Relaxed crystal structures

Sr2Ca3N6 (C2/m), relaxed in r2SCAN:
{"group": "C2/m", "cell": {"a": 12.835, "b": 3.635, "c": 9.542, "beta": 115.86}, "sites": [["Ca", "4i", 0.3548, 0, 0.1112], ["Ca", "2c", 0, 0, 0.5], ["Sr", "4i", 0.1937, 0, 0.2905], ["N", "4i", 0.7586, 0, 0.164], ["N", "4i", 0.6238, 0, 0.4642], ["N", "4i", 0.5338, 0, 0.3398]]}

Sr2Ca3N6 (C2/m), no spin, relaxed in r2SCAN:
{"group": "C2/m", "cell": {"a": 7.065, "b": 3.771, "c": 13.822, "beta": 106.39}, "sites": [["Ca", "2a", 0, 0, 0], ["N", "4i", 0.7531, 0, 0.0862], ["N", "4i", 0.6338, 0, 0.1371], ["Sr", "4i", 0.3971, 0, 0.2402], ["N", "4i", 0.0938, 0, 0.3733], ["Ca", "4i", 0.7992, 0, 0.4229]]}

Sr2Ca5N10 (C2/m), relaxed in r2SCAN:
{"group": "C2/m", "cell": {"a": 7.06, "b": 3.714, "c": 19.285, "beta": 90.48}, "sites": [["Ca", "2a", 0, 0, 0], ["N", "4i", 0.7111, 0, 0.0604], ["N", "4i", 0.5585, 0, 0.0918], ["Ca", "4i", 0.2707, 0, 0.1556], ["N", "4i", 0.9794, 0, 0.2129], ["N", "4i", 0.8316, 0, 0.2479], ["Sr", "4i", 0.5416, 0, 0.3194], ["N", "4i", 0.1618, 0, 0.4117], ["Ca", "4i", 0.8421, 0, 0.4463]]}

Sr2Ca5N10 (C2/m), relaxed in r2SCAN:
{"group": "C2/m", "cell": {"a": 7.264, "b": 3.631, "c": 19.234, "beta": 90.57}, "sites": [["Ca", "2a", 0, 0, 0], ["N", "4i", 0.7161, 0, 0.06], ["N", "4i", 0.5688, 0, 0.0921], ["Sr", "4i", 0.2804, 0, 0.1652], ["N", "4i", 0.9918, 0, 0.233], ["N", "4i", 0.8495, 0, 0.2689], ["Ca", "4i", 0.5691, 0, 0.3285], ["N", "4i", 0.1577, 0, 0.4142], ["Ca", "4i", 0.846, 0, 0.4464]]}

SrCa3N6 (Cm), relaxed in r2SCAN:
{"group": "Cm", "cell": {"a": 6.796, "b": 3.61, "c": 25.681, "beta": 93.38}, "sites": [["Ca", "2a", 0, 0, 0], ["Ca", "2a", 0.7589, 0, 0.1276], ["Ca", "2a", 0.5306, 0, 0.2475], ["Ca", "2a", 0.3016, 0, 0.3684], ["Ca", "2a", 0.842, 0, 0.6303], ["Ca", "2a", 0.557, 0, 0.7249], ["Sr", "2a", 0.0778, 0, 0.496], ["Sr", "2a", 0.2866, 0, 0.8982], ["N", "2a", 0.2969, 0, 0.0548], ["N", "2a", 0.4533, 0, 0.081], ["N", "2a", 0.0636, 0, 0.175], ["N", "2a", 0.2261, 0, 0.2002], ["N", "2a", 0.8351, 0, 0.2949], ["N", "2a", 0.997, 0, 0.32], ["N", "2a", 0.6071, 0, 0.4146], ["N", "2a", 0.7674, 0, 0.4408], ["N", "2a", 0.3882, 0, 0.5505], ["N", "2a", 0.5431, 0, 0.5775], ["N", "2a", 0.2226, 0, 0.6861], ["N", "2a", 0.6216, 0, 0.9458]]}

Sr2Ca5N10 (C2/m), no spin, relaxed in r2SCAN:
{"group": "C2/m", "cell": {"a": 6.77, "b": 3.615, "c": 22.545, "beta": 90.78}, "sites": [["Ca", "2a", 0, 0, 0], ["N", "4i", 0.7063, 0, 0.0538], ["N", "4i", 0.5531, 0, 0.0836], ["Sr", "4i", 0.2571, 0, 0.1465], ["N", "4i", 0.9609, 0, 0.2088], ["N", "4i", 0.8128, 0, 0.2394], ["Ca", "4i", 0.5275, 0, 0.2993], ["N", "4i", 0.1641, 0, 0.3629], ["Ca", "4i", 0.8399, 0, 0.4068]]}

SrCa3N6 (C2/m), relaxed in r2SCAN:
{"group": "C2/m", "cell": {"a": 6.816, "b": 3.61, "c": 25.564, "beta": 93.28}, "sites": [["Ca", "4i", 0.3847, 0, 0.0609], ["Ca", "4i", 0.9213, 0, 0.323], ["Ca", "4i", 0.6375, 0, 0.418], ["Sr", "4i", 0.1589, 0, 0.1889], ["N", "4i", 0.0808, 0, 0.0125], ["N", "4i", 0.6895, 0, 0.1072], ["N", "4i", 0.8493, 0, 0.1333], ["N", "4i", 0.4685, 0, 0.2435], ["N", "4i", 0.6231, 0, 0.2706], ["N", "4i", 0.3039, 0, 0.3797]]}
